Relaxed structures: Fm-3m NaCl(100) on I4/mmm K2MgH4(001)

1 cell of NaCl(100) on 1 of K2MgH4(001), with [01-1] along [010]; the film is strained by +1.6% and +1.6% in the plane and −0.4% along its normal. The learned potential PET-MAD placed the film on the substrate, for up to three pairs of terminations. DFT then relaxed up to 6 Å on each side of the interface, with the rest of the substrate held and the rest of the film rigid, and the same atoms of each slab alone.

The interface (7 Cl, 12 H, 6 K, 3 Mg and 7 Na atoms), relaxed in r2SCAN+rVV10:
35
Lattice="3.9862 0 0 0 3.9862 0 0 0 50.4" pbc="T T F"
K 1.99 1.988 6.803
H 3.979 3.982 6.767
Mg 3.985 0 8.741
H 1.991 0.004 8.756
H 0.003 1.993 8.76
K 1.987 1.989 10.677
H 3.983 3.985 10.744
H 1.993 1.993 13.447
K 0 0 13.496
H 1.993 0 15.445
H 0 1.993 15.445
Mg 1.993 1.993 15.445
K 0 0 17.395
H 1.993 1.993 17.444
K 2.008 1.962 20.21
H 0.016 3.955 20.152
H 0.017 1.959 22.14
H 2.009 3.952 22.14
Mg 0.016 3.952 22.159
K 2.01 1.958 24.049
H 0.017 3.95 24.183
Na 0.015 3.936 26.931
Cl 2.008 1.942 27.025
Cl 0.014 3.927 29.738
Na 2.007 1.934 29.778
Cl 2.008 1.931 32.528
Na 0.015 3.924 32.528
Na 2.008 1.931 35.293
Cl 0.015 3.924 35.293
Cl 2.008 1.931 38.058
Na 0.015 3.924 38.058
Na 2.019 1.936 40.842
Cl 0.016 3.923 40.811
Na 0.018 3.923 43.536
Cl 2.01 1.928 43.639

The strained slab of Fm-3m NaCl(100) alone (7 Cl and 7 Na atoms), relaxed in r2SCAN+rVV10:
14
Lattice="3.9862 0 0 0 3.9862 0 0 0 30.24" pbc="T T F"
Cl 2.017 1.909 6.778
Na 0.025 3.904 6.879
Na 2.012 1.912 9.563
Cl 0.019 3.904 9.599
Cl 2.014 1.912 12.351
Na 0.021 3.905 12.351
Na 2.014 1.912 15.116
Cl 0.021 3.905 15.116
Cl 2.014 1.912 17.881
Na 0.021 3.905 17.881
Cl 0.022 3.904 20.635
Na 2.026 1.917 20.666
Na 0.024 3.904 23.36
Cl 2.017 1.909 23.462
